Relaxed structures from a DFT study of interstitial H in amorphous In-Ga-Zn oxide (In:Ga:Zn = 2:1:1)

They can include metastable forms and reference structures, such as a clean host or a free molecule. Learned potentials proposed many of the starting structures, and made any amorphous part.

A periodic cell (Ga18HIn36O99Zn18, charge +1), relaxed in HSE06:
172
Lattice="12.996 0 0 0 12.996 0 0 0 12.996" pbc="T T T"
O 3.005 6.418 0.023
O 5.265 8.464 0.043
O 3.372 1.061 0.096
Zn 4.101 11.754 0.132
O 10.687 1.882 0.42
In 10.609 6.593 0.4
O 8.632 12.607 0.447
In 7.322 8.566 0.47
O 5.63 12.868 0.83
H 11.416 10.986 0.894
In 12.133 3.543 1.042
In 4.811 6.736 1.077
Zn 8.713 3.878 1.184
O 9.081 7.751 1.161
Zn 5.906 3.889 1.29
Ga 9.602 0.838 1.425
Zn 2.512 4.415 1.39
Ga 2.524 9.116 1.398
O 1.053 10.423 1.364
O 0.629 5.071 1.497
O 8.167 2.034 1.552
O 10.437 4.71 1.693
O 3.686 10.751 1.837
Zn 7.113 12.017 1.783
O 1.119 0.426 1.915
O 1.174 7.834 1.9
O 7.092 10.143 1.867
In 4.265 1.193 1.99
O 11.559 7.343 2.166
O 6.472 7.467 2.275
O 4.112 5.267 2.406
O 3.806 8.181 2.408
O 7.368 4.509 2.516
O 2.79 2.848 2.584
O 10.914 10.199 2.555
In 5.316 9.57 2.692
In 12.845 9.387 2.758
In 2.072 11.805 2.775
O 12.228 2.508 2.904
O 5.49 2.598 2.858
In 9.866 8.367 2.92
O 10.141 0.355 3.089
In 0.173 6.346 3.195
Ga 7.202 6.162 3.31
O 6.973 0 3.473
In 1.168 1.897 3.483
In 7.403 2.113 3.518
Ga 10.162 4.919 3.521
O 3.329 0.307 3.731
Zn 4.17 3.758 3.72
Zn 3.556 6.691 3.758
Ga 10.877 1.843 3.926
O 9.002 6.333 3.871
Zn 10.269 11.473 3.864
O 0.988 10.677 4.039
O 9.577 3.231 4.127
O 11.728 5.292 4.357
O 1.835 6.093 4.433
O 12.915 8.14 4.547
O 5.91 10.164 4.612
O 6.345 6.496 4.932
O 9.735 8.838 4.877
Ga 6.875 11.801 4.875
O 0.954 3.132 5.188
O 3.644 7.967 5.223
O 1.037 0.55 5.325
O 8.688 11.561 5.261
O 4.185 4.549 5.422
O 11.466 11.271 5.447
O 7.362 2.455 5.545
Ga 2.93 0.414 5.59
O 10.957 1.399 5.692
Zn 8.874 7.015 5.776
In 5.569 8.377 5.759
In 2.111 4.627 5.921
In 1.66 7.86 5.916
In 11.604 9.064 5.89
In 0.536 11.548 5.88
Ga 11.799 5.539 6.188
O 2.801 11.674 6.204
O 5.841 12.504 6.244
Zn 12.821 2.043 6.327
Zn 8.91 9.984 6.349
Zn 10.304 12.66 6.345
In 9.255 3.162 6.381
In 6.013 5.056 6.442
O 10.715 6.979 6.558
O 7.604 8.498 6.551
In 5.9 1.595 6.732
O 0.457 6.075 6.728
O 3.782 1.55 6.773
O 8.198 5.053 6.779
O 0.611 9.533 6.835
O 11.168 4.019 6.957
In 4.463 11.297 7.311
O 4.873 9.252 7.587
O 10.474 9.576 7.613
O 5.549 3.535 7.8
O 2.277 4.419 7.948
O 5.902 6.696 7.918
O 2.383 7.41 7.92
O 9.555 12.281 8.042
O 12.736 11.949 8.053
O 12.661 1.953 8.233
O 9.616 2.429 8.296
Zn 10.54 7.739 8.321
Ga 7.146 8.044 8.266
O 7.033 1.305 8.444
In 3.575 3.021 8.618
Ga 11.334 3.204 8.736
Zn 8.476 5.374 8.68
Ga 3.695 8.35 8.742
In 1.131 10.43 8.693
In 1.056 5.993 8.756
O 8.752 7.304 8.985
In 10.992 11.149 9.028
O 2.306 12.234 8.959
In 0.858 0.632 9.243
O 5.102 11.649 9.219
In 8.855 0.751 9.343
Zn 6.603 3.009 9.539
O 12.083 7.241 9.486
Zn 5.786 0.348 9.578
O 12.581 4.531 9.559
Zn 5.36 5.884 9.58
O 7.324 9.277 9.559
O 2.777 9.65 9.665
O 9.966 4.798 9.775
O 4.891 1.971 9.99
O 2.101 2.269 10.092
O 7.059 4.883 10.058
O 4.166 4.571 10.276
O 4.343 7.535 10.32
O 12.768 10.12 10.277
Zn 3.334 11.468 10.391
Ga 11.379 5.768 10.532
O 10.189 9.68 10.477
O 11.004 2.634 10.614
Ga 8.707 8.369 10.678
In 6.502 10.743 10.667
O 10.225 12.635 10.668
Ga 11.726 8.579 10.835
O 8.136 2.182 10.907
O 1.471 5.836 10.864
O 7.169 12.693 10.884
Ga 9.414 3.494 11.009
In 0.851 3.681 11.053
O 0.183 0.112 11.172
O 10.322 7.27 11.388
Ga 3.192 5.484 11.483
O 4.692 10.583 11.622
In 11.469 1.007 11.733
In 4.018 2.533 11.748
O 7.564 7.312 11.707
Ga 4.051 8.798 11.696
Ga 7.29 5.527 11.813
O 8.045 9.932 11.989
In 9.631 11.211 12.086
O 2.285 11.775 12.15
O 12.017 5.384 12.296
In 0.699 10.358 12.252
O 2.634 3.892 12.442
O 8.818 4.601 12.395
O 12.679 8.404 12.395
O 2.424 8.945 12.538
In 7.086 1.017 12.553
O 0.202 2.456 12.609
In 1.388 0.618 12.848
O 5.779 2.568 12.854
O 5.863 5.323 12.929
In 0.899 6.81 12.977
O 11.531 11.273 12.961

A periodic cell (Ga18HIn36O99Zn18, charge +1), relaxed in r2SCAN:
172
Lattice="12.996 0 0 0 12.996 0 0 0 12.996" pbc="T T T"
In 0.892 6.776 -0.001
O 3.292 1.291 0.093
O 6.053 5.318 0.077
O 5.301 8.358 0.118
O 10.413 2.22 0.22
Zn 4.253 11.571 0.216
O 3.04 5.99 0.297
In 10.594 6.548 0.425
O 10.964 12.415 0.364
In 7.338 8.601 0.496
O 8.371 12.621 0.473
O 5.53 12.882 0.849
In 12.06 3.523 1.035
Zn 2.286 4.251 1.141
O 9.158 7.863 1.091
Zn 8.839 3.747 1.188
In 4.863 6.657 1.171
Ga 9.721 0.702 1.271
Zn 6.111 3.831 1.348
O 1.123 10.372 1.26
O 0.526 5.046 1.525
Ga 2.589 9.031 1.512
O 8.177 1.962 1.556
H 11.112 11.108 1.672
O 10.45 4.777 1.763
O 1.177 0.397 1.903
In 4.264 1.264 1.933
O 1.194 7.775 1.912
O 7.051 10.202 1.864
O 3.732 10.646 1.928
Zn 7.028 12.08 1.87
O 11.552 7.452 2.207
O 6.623 7.565 2.381
O 10.972 10.445 2.389
O 2.817 3.057 2.525
O 3.845 8.072 2.515
O 7.551 4.429 2.619
In 12.813 9.342 2.631
In 5.404 9.455 2.823
In 2.106 11.774 2.769
O 12.212 2.416 2.86
O 5.514 2.603 2.872
O 4.96 5.47 2.91
In 9.702 8.184 2.997
O 10.033 0.347 3.075
In 0.166 6.327 3.233
In 1.213 1.923 3.426
Ga 6.935 6.032 3.358
In 7.466 2.096 3.533
O 6.846 0.013 3.56
Ga 10.074 4.919 3.573
O 3.237 0.476 3.698
Zn 4.231 3.805 3.726
Ga 10.85 1.785 3.901
O 8.937 6.355 3.938
Zn 10.138 11.405 3.95
Zn 3.726 6.628 3.959
O 0.928 10.645 3.959
O 9.589 3.207 4.166
O 11.691 5.288 4.371
O 1.896 6.117 4.433
O 12.908 8.145 4.524
O 9.827 9.307 4.644
O 5.939 10.149 4.728
Ga 6.806 11.833 4.975
O 0.959 3.17 5.142
O 6.495 6.525 5.132
O 0.99 0.6 5.321
O 3.698 7.938 5.366
O 8.621 11.646 5.376
O 4.162 4.535 5.478
O 11.465 11.355 5.463
Ga 2.892 0.493 5.562
O 7.361 2.471 5.579
O 10.94 1.43 5.704
In 11.588 9.117 5.841
In 0.54 11.569 5.818
Zn 8.633 6.747 5.894
In 1.654 7.886 5.897
In 2.079 4.656 5.964
In 5.59 8.434 5.968
O 2.775 11.703 6.023
Ga 11.753 5.612 6.191
Zn 12.832 2.055 6.284
O 5.749 12.54 6.33
In 9.289 3.102 6.402
O 10.601 7.057 6.438
Zn 8.898 10.029 6.404
Zn 10.281 12.705 6.37
In 5.974 5.049 6.533
O 7.691 8.489 6.622
O 0.429 6.128 6.744
O 3.733 1.568 6.817
In 5.891 1.62 6.765
O 0.601 9.569 6.776
O 8.198 4.996 6.913
O 11.141 4.108 7.02
In 4.266 11.437 7.414
O 10.491 9.58 7.617
O 4.747 9.385 7.692
O 5.529 3.541 7.869
O 2.361 4.579 8.008
O 5.903 6.747 7.981
O 2.264 7.63 8
O 9.525 12.245 8.037
O 12.781 11.911 8.089
O 12.727 1.985 8.192
O 9.693 2.369 8.313
Zn 10.556 7.728 8.265
Ga 7.281 7.952 8.344
O 7.065 1.369 8.48
In 3.54 3.013 8.601
Ga 11.361 3.201 8.736
In 1.164 10.296 8.665
Zn 8.582 5.244 8.816
In 1.05 6.104 8.82
Ga 3.671 8.404 8.849
O 2.442 12.082 8.798
In 0.886 0.501 9.13
O 8.849 7.204 9.057
In 10.993 11.158 9.054
O 5.133 11.69 9.287
In 8.872 0.735 9.376
O 12.074 7.251 9.465
O 7.475 9.285 9.534
Zn 5.819 0.395 9.616
Zn 6.661 3.028 9.592
O 12.686 4.58 9.585
Zn 5.396 5.886 9.675
O 10.067 4.645 9.891
O 2.73 9.624 9.935
O 4.913 2.007 10.002
O 2.083 2.124 9.951
O 7.073 4.885 10.12
O 4.432 7.531 10.327
O 12.857 10.079 10.297
O 4.171 4.584 10.406
Zn 3.438 11.477 10.402
O 11.306 2.557 10.634
Ga 11.413 5.767 10.552
O 10.262 9.722 10.571
In 6.593 10.751 10.614
O 10.273 12.612 10.613
Ga 8.794 8.392 10.744
O 1.532 6.338 10.92
Ga 11.767 8.584 10.864
O 7.251 12.716 10.855
O 8.268 2.198 10.98
In 0.612 3.29 10.95
O 0.295 0.019 11.116
Ga 9.684 3.343 11.293
O 10.377 7.266 11.409
Ga 3.028 5.482 11.481
In 4.008 2.654 11.72
O 7.596 7.329 11.706
Ga 4.189 8.741 11.722
O 4.832 10.494 11.657
In 11.538 0.851 11.863
Ga 7.406 5.527 11.867
O 8.087 9.939 11.998
In 1.096 10.121 12.088
O 2.287 3.841 12.171
In 9.548 11.367 12.162
O 2.509 11.72 12.162
O 12.039 5.355 12.311
O 12.721 8.456 12.435
O 8.961 4.662 12.461
In 7.088 1.067 12.575
O 0.14 2.247 12.732
O 2.59 8.688 12.651
In 1.444 0.488 12.834
O 5.759 2.604 12.866

A periodic cell (Ga18HIn36O99Zn18, charge +1), relaxed in HSE06:
172
Lattice="12.996 0 0 0 12.996 0 0 0 12.996" pbc="T T T"
O 3.282 1.309 0.084
O 6.05 5.31 0.074
O 5.32 8.329 0.096
Zn 4.231 11.569 0.209
O 10.45 2.173 0.341
O 3.034 5.993 0.293
In 10.622 6.587 0.431
O 10.944 12.39 0.353
In 7.352 8.592 0.499
O 8.361 12.629 0.479
O 5.495 12.893 0.858
In 12.062 3.502 1.086
Zn 2.266 4.245 1.139
O 9.17 7.866 1.118
Zn 8.882 3.709 1.177
In 4.866 6.648 1.161
Ga 9.723 0.673 1.302
Zn 6.133 3.816 1.339
O 1.124 10.354 1.267
O 0.514 5.042 1.535
Ga 2.59 9.019 1.501
O 8.16 1.95 1.573
H 11.14 11.094 1.665
O 10.46 4.791 1.755
O 7.005 10.201 1.821
O 1.198 0.403 1.892
In 4.236 1.273 1.929
O 1.195 7.767 1.904
O 3.718 10.638 1.923
Zn 6.997 12.079 1.86
O 11.568 7.459 2.222
O 6.62 7.559 2.372
O 11.016 10.446 2.391
O 2.807 3.051 2.527
O 3.854 8.069 2.492
O 7.556 4.431 2.609
In 12.832 9.338 2.646
In 2.104 11.772 2.744
In 5.398 9.447 2.805
O 12.24 2.411 2.903
O 5.503 2.59 2.865
O 4.953 5.476 2.9
In 9.729 8.15 3.018
O 10.052 0.338 3.096
In 0.178 6.332 3.237
Ga 6.927 6.025 3.347
In 1.23 1.907 3.443
In 7.443 2.073 3.529
Ga 10.084 4.919 3.567
O 6.855 12.99 3.563
O 3.222 0.471 3.698
Zn 4.236 3.812 3.715
Ga 10.853 1.784 3.914
O 8.943 6.348 3.942
O 0.949 10.654 3.948
Zn 10.176 11.395 3.95
Zn 3.719 6.639 3.952
O 9.611 3.217 4.173
O 11.696 5.312 4.369
O 1.891 6.116 4.445
O 12.931 8.158 4.542
O 9.869 9.292 4.636
O 5.952 10.134 4.699
Ga 6.821 11.817 4.973
O 6.481 6.517 5.122
O 1.004 3.134 5.165
O 1.003 0.574 5.343
O 3.694 7.962 5.347
O 8.633 11.619 5.366
O 4.159 4.549 5.47
O 11.497 11.345 5.472
Ga 2.902 0.48 5.569
O 7.395 2.412 5.57
O 10.941 1.429 5.712
In 0.57 11.548 5.804
Zn 8.63 6.731 5.897
In 1.665 7.876 5.917
In 5.588 8.435 5.937
In 11.61 9.121 5.854
In 2.085 4.651 5.959
O 2.796 11.7 6.053
Ga 11.755 5.617 6.192
Zn 12.836 2.039 6.293
O 5.77 12.52 6.334
In 9.293 3.108 6.397
O 10.606 7.057 6.45
Zn 8.908 9.993 6.37
Zn 10.29 12.691 6.364
In 5.952 5.066 6.54
O 7.675 8.481 6.615
O 3.767 1.555 6.802
In 5.915 1.602 6.761
O 0.431 6.117 6.754
O 0.627 9.576 6.798
O 8.181 4.986 6.898
O 11.139 4.112 7.014
In 4.293 11.421 7.415
O 10.497 9.59 7.603
O 4.767 9.374 7.668
O 5.525 3.531 7.845
O 2.352 4.538 7.995
O 5.914 6.738 7.987
O 2.315 7.55 7.973
O 9.524 12.281 8.04
O 12.738 11.914 8.135
O 12.704 1.984 8.206
O 9.674 2.411 8.324
Zn 10.556 7.745 8.272
Ga 7.259 7.98 8.342
O 7.055 1.361 8.486
In 3.535 2.986 8.58
Ga 11.36 3.215 8.734
In 1.134 10.347 8.686
Zn 8.561 5.286 8.797
In 1.07 6.074 8.816
Ga 3.671 8.405 8.821
O 2.4 12.117 8.816
O 8.834 7.239 9.048
In 10.953 11.174 9.053
In 0.852 0.513 9.155
O 5.113 11.693 9.29
In 8.873 0.76 9.366
O 12.076 7.263 9.475
Zn 5.816 0.394 9.628
Zn 6.63 3.034 9.579
O 12.687 4.575 9.608
O 7.446 9.291 9.552
Zn 5.394 5.897 9.686
O 2.065 2.139 9.934
O 10.072 4.703 9.858
O 2.724 9.632 9.861
O 4.887 2.007 9.99
O 7.079 4.888 10.122
O 4.44 7.559 10.306
O 12.884 10.084 10.345
O 4.177 4.591 10.417
Zn 3.411 11.469 10.393
O 10.27 9.733 10.546
Ga 11.425 5.795 10.56
In 6.577 10.755 10.63
O 10.241 12.635 10.623
O 11.244 2.581 10.657
Ga 8.792 8.402 10.743
O 1.539 6.319 10.912
Ga 11.773 8.6 10.87
O 7.212 12.713 10.885
O 8.251 2.192 10.964
In 0.624 3.292 10.956
O 0.259 0.097 11.138
Ga 9.621 3.398 11.184
O 10.373 7.296 11.415
Ga 3.026 5.47 11.489
In 4.019 2.657 11.714
O 7.62 7.323 11.723
Ga 4.201 8.733 11.72
O 4.816 10.49 11.653
In 11.494 0.884 11.888
Ga 7.406 5.527 11.874
O 8.1 9.939 11.994
In 1.089 10.115 12.117
O 2.303 3.83 12.17
In 9.53 11.385 12.157
O 2.476 11.73 12.158
O 12.05 5.425 12.316
O 8.946 4.625 12.441
O 12.724 8.444 12.443
In 7.085 1.063 12.586
O 2.599 8.702 12.638
O 0.131 2.291 12.733
In 1.434 0.518 12.826
O 5.766 2.596 12.848
In 0.884 6.766 12.986

A periodic cell (Ga18HIn36O99Zn18, charge +1), relaxed in r2SCAN:
172
Lattice="12.996 0 0 0 12.996 0 0 0 12.996" pbc="T T T"
O 3.325 1.11 0.038
O 5.67 2.494 0.038
O 10.415 2.257 0.141
O 3.013 6.385 0.119
O 5.274 8.419 0.184
Zn 4.172 11.582 0.17
O 11.032 12.504 0.295
In 10.484 6.459 0.396
In 7.345 8.593 0.496
O 8.412 12.61 0.464
O 0.2 10.795 0.82
H 12.442 11.431 0.767
In 12.093 3.567 0.947
O 5.544 12.76 0.858
In 4.905 6.616 1.129
Ga 9.765 0.736 1.204
Zn 8.755 3.775 1.204
O 9.024 7.657 1.194
Zn 5.914 3.886 1.395
Zn 2.54 4.421 1.399
O 8.197 1.961 1.541
O 0.647 5.118 1.494
Ga 2.744 8.852 1.5
O 10.44 4.714 1.742
O 1.132 8.051 1.834
Zn 7.077 11.999 1.838
O 1.215 0.35 1.915
In 4.309 1.235 1.877
O 7.081 10.117 1.945
O 3.57 10.542 1.882
O 11.565 7.384 2.062
O 6.533 7.435 2.34
O 4.249 5.098 2.391
In 12.687 9.489 2.517
O 2.785 2.842 2.572
O 7.413 4.477 2.553
O 3.903 7.947 2.586
O 10.712 10.169 2.571
O 12.172 2.44 2.77
O 5.519 2.528 2.948
In 5.413 9.372 2.851
In 2.24 11.839 2.885
O 10.037 0.379 3.017
In 9.811 8.306 2.953
In 0.156 6.431 3.179
In 1.117 1.91 3.393
Ga 7.236 6.111 3.369
In 7.468 2.006 3.51
O 6.904 12.934 3.528
Ga 10.175 4.891 3.556
O 3.481 0.32 3.716
Zn 4.172 3.622 3.775
O 0.901 10.676 3.804
Zn 10.139 11.511 3.814
Ga 10.845 1.802 3.862
O 9.03 6.311 3.927
Zn 3.77 6.435 3.996
O 9.594 3.215 4.151
O 11.759 5.294 4.344
O 1.85 6.118 4.37
O 12.881 8.189 4.458
O 5.879 10.119 4.738
O 9.637 8.813 4.926
Ga 6.812 11.775 4.95
O 6.352 6.508 4.971
O 0.906 3.15 5.119
O 1.038 0.564 5.186
O 4.151 4.687 5.336
O 8.647 11.565 5.286
O 3.67 7.86 5.352
O 11.43 11.273 5.372
Ga 2.934 0.465 5.518
O 7.368 2.46 5.541
O 10.987 1.356 5.632
In 0.503 11.556 5.73
Zn 8.859 7.035 5.814
In 11.559 9.072 5.819
In 2.049 4.64 5.894
In 1.636 7.862 5.86
In 5.521 8.398 6.001
O 2.747 11.679 6.012
Ga 11.801 5.528 6.177
Zn 12.808 2.035 6.26
O 5.775 12.508 6.312
Zn 10.289 12.657 6.32
In 9.262 3.146 6.372
Zn 8.893 10.02 6.419
In 6.043 5.064 6.456
O 10.727 6.976 6.54
O 7.597 8.517 6.648
In 5.905 1.6 6.732
O 0.467 6.08 6.698
O 0.604 9.573 6.703
O 3.751 1.579 6.751
O 8.225 5.062 6.843
O 11.183 4.01 6.96
In 4.265 11.436 7.396
O 10.498 9.566 7.627
O 4.649 9.373 7.707
O 5.541 3.555 7.784
O 2.337 4.515 7.929
O 5.874 6.758 7.93
O 2.209 7.585 8.01
O 12.785 11.965 7.999
O 9.525 12.235 7.992
O 12.744 1.95 8.159
O 9.67 2.357 8.247
Zn 10.564 7.725 8.298
Ga 7.254 7.952 8.355
O 7.062 1.363 8.455
In 3.581 3.058 8.618
In 1.137 10.378 8.572
Ga 11.365 3.134 8.723
Zn 8.574 5.265 8.755
In 1.023 6.014 8.769
O 2.452 12.15 8.788
Ga 3.57 8.41 8.874
In 11.005 11.161 9.033
O 8.834 7.225 9.057
In 0.921 0.57 9.152
O 5.135 11.694 9.267
In 8.879 0.738 9.351
O 12.607 4.498 9.543
O 12.074 7.178 9.461
Zn 5.815 0.401 9.6
Zn 6.688 3.036 9.565
Zn 5.352 5.885 9.585
O 7.419 9.262 9.577
O 9.979 4.654 9.909
O 2.615 9.661 9.904
O 4.951 2.036 10.006
O 2.126 2.229 10.037
O 7.047 4.919 10.054
O 12.756 10.088 10.151
O 4.146 4.591 10.303
O 4.306 7.508 10.368
Zn 3.432 11.481 10.377
O 11.124 2.489 10.54
Ga 11.372 5.707 10.528
O 10.236 9.69 10.586
In 6.602 10.776 10.637
O 10.251 12.58 10.581
Ga 8.773 8.387 10.748
Ga 11.745 8.542 10.796
O 1.447 5.86 10.896
O 7.231 12.737 10.856
O 8.166 2.224 10.976
In 0.832 3.598 11.046
O 0.293 12.977 11.086
Ga 9.62 3.328 11.303
O 10.37 7.235 11.412
Ga 3.165 5.513 11.51
O 4.819 10.495 11.62
In 4.008 2.573 11.744
O 7.566 7.332 11.713
In 11.554 0.9 11.761
Ga 7.358 5.522 11.813
Ga 4.179 8.753 11.759
In 1.029 10.172 11.925
O 8.099 9.955 12.037
O 2.469 11.717 12.119
O 12.86 8.364 12.227
In 9.618 11.347 12.186
O 11.998 5.264 12.302
O 2.563 3.903 12.428
O 8.901 4.68 12.47
In 7.084 1.052 12.594
O 0.19 2.328 12.619
O 2.581 8.934 12.66
In 1.408 0.477 12.831
O 5.92 5.254 12.908
In 0.852 6.719 12.968

A periodic cell (Ga18HIn36O99Zn18, charge +1), relaxed in HSE06:
172
Lattice="12.996 0 0 0 12.996 0 0 0 12.996" pbc="T T T"
O 3.323 1.186 0.04
O 3.012 6.458 0.063
O 10.452 2.211 0.239
O 5.282 8.394 0.166
Zn 4.157 11.547 0.172
O 11.002 12.468 0.281
In 10.503 6.501 0.415
In 7.345 8.581 0.496
O 8.397 12.617 0.463
O 0.156 10.789 0.825
H 12.394 11.414 0.755
O 5.511 12.775 0.835
In 12.084 3.573 0.96
In 4.884 6.611 1.126
Ga 9.765 0.707 1.228
Zn 8.784 3.746 1.208
O 9.038 7.686 1.213
Zn 5.939 3.87 1.358
Zn 2.516 4.367 1.422
O 0.65 5.127 1.504
Ga 2.735 8.858 1.495
O 8.199 1.946 1.572
O 10.441 4.738 1.735
O 1.13 8.054 1.837
Zn 7.034 11.996 1.814
O 1.256 0.373 1.894
In 4.273 1.21 1.89
O 7.031 10.114 1.904
O 3.551 10.54 1.885
O 11.575 7.39 2.086
O 6.517 7.423 2.331
O 4.195 5.102 2.373
O 7.41 4.49 2.524
In 12.7 9.49 2.525
O 2.762 2.81 2.635
O 3.899 7.95 2.571
O 10.739 10.152 2.615
O 12.172 2.466 2.797
In 5.399 9.364 2.837
O 5.51 2.522 2.897
In 2.227 11.856 2.88
O 10.066 0.368 3.03
In 9.835 8.304 2.971
In 0.165 6.443 3.19
In 1.08 1.9 3.428
Ga 7.236 6.109 3.357
In 7.428 1.959 3.497
O 6.915 12.898 3.525
Ga 10.18 4.907 3.55
O 3.605 0.207 3.684
Zn 4.191 3.63 3.758
O 0.937 10.646 3.789
Zn 10.161 11.51 3.835
Ga 10.829 1.816 3.861
O 9.025 6.316 3.921
Zn 3.741 6.44 3.987
O 9.61 3.243 4.164
O 11.759 5.319 4.344
O 1.835 6.105 4.39
O 12.902 8.184 4.498
O 5.897 10.086 4.715
O 9.685 8.792 4.941
Ga 6.83 11.743 4.944
O 1.159 0.464 5.026
O 6.356 6.492 4.969
O 0.902 3.111 5.181
O 4.148 4.683 5.331
O 3.666 7.863 5.345
O 8.661 11.535 5.283
O 11.482 11.28 5.381
Ga 3.008 0.415 5.467
O 7.388 2.395 5.518
O 10.967 1.375 5.631
In 0.559 11.542 5.701
Zn 8.872 7.031 5.811
In 11.59 9.092 5.834
In 2.054 4.622 5.888
In 1.645 7.852 5.887
In 5.525 8.383 5.973
O 2.783 11.663 6.062
Ga 11.803 5.535 6.177
Zn 12.624 2.292 6.343
O 5.807 12.47 6.315
Zn 10.359 12.651 6.342
In 9.249 3.145 6.361
Zn 8.909 9.996 6.408
In 6.03 5.07 6.46
O 10.716 6.947 6.574
O 7.594 8.508 6.639
O 3.801 1.558 6.685
In 5.926 1.57 6.723
O 0.468 6.063 6.713
O 0.636 9.59 6.724
O 8.215 5.029 6.837
O 11.239 3.963 6.923
In 4.311 11.4 7.397
O 10.521 9.576 7.623
O 4.682 9.345 7.693
O 5.542 3.541 7.762
O 2.324 4.473 7.914
O 5.896 6.742 7.931
O 2.245 7.518 7.996
O 12.75 11.979 8.03
O 9.552 12.263 7.999
O 12.678 1.957 8.22
O 9.641 2.412 8.254
Zn 10.57 7.739 8.312
Ga 7.244 7.972 8.348
O 7.06 1.343 8.447
In 3.588 3.049 8.606
In 1.118 10.438 8.589
Zn 8.552 5.298 8.746
Ga 11.329 3.163 8.786
In 1.034 5.983 8.765
O 2.405 12.193 8.824
Ga 3.566 8.408 8.851
In 10.996 11.17 9.049
O 8.824 7.249 9.053
In 0.888 0.596 9.17
In 8.889 0.756 9.332
O 5.114 11.694 9.27
Zn 6.664 3.028 9.549
O 12.076 7.188 9.48
Zn 5.823 0.393 9.604
O 12.594 4.498 9.577
Zn 5.353 5.892 9.589
O 7.397 9.26 9.589
O 2.615 9.669 9.839
O 9.993 4.689 9.876
O 4.929 2.027 9.986
O 2.121 2.254 10.022
O 7.049 4.914 10.059
O 12.77 10.11 10.192
O 4.146 4.593 10.296
O 4.298 7.518 10.353
Zn 3.406 11.48 10.373
O 11.046 2.499 10.584
Ga 11.382 5.73 10.552
O 10.241 9.689 10.566
In 6.578 10.763 10.645
O 10.232 12.598 10.584
Ga 8.771 8.393 10.749
Ga 11.757 8.555 10.808
O 8.145 2.204 10.941
O 1.451 5.819 10.882
O 7.211 12.712 10.867
In 0.868 3.609 11.047
O 0.27 0.063 11.115
Ga 9.541 3.373 11.227
O 10.371 7.255 11.43
Ga 3.173 5.52 11.505
O 4.802 10.48 11.612
In 4.044 2.605 11.736
O 7.589 7.323 11.73
In 11.521 0.921 11.797
Ga 7.341 5.522 11.822
Ga 4.171 8.735 11.761
O 8.103 9.947 12.03
In 1.013 10.192 11.96
O 2.447 11.747 12.122
O 12.88 8.351 12.227
In 9.584 11.366 12.164
O 11.992 5.312 12.328
O 2.606 3.925 12.444
O 8.869 4.64 12.455
In 7.079 1.03 12.582
O 0.194 2.388 12.619
O 2.585 8.991 12.661
In 1.424 0.529 12.819
O 5.893 5.264 12.899
O 5.734 2.516 12.955
In 0.855 6.706 12.973
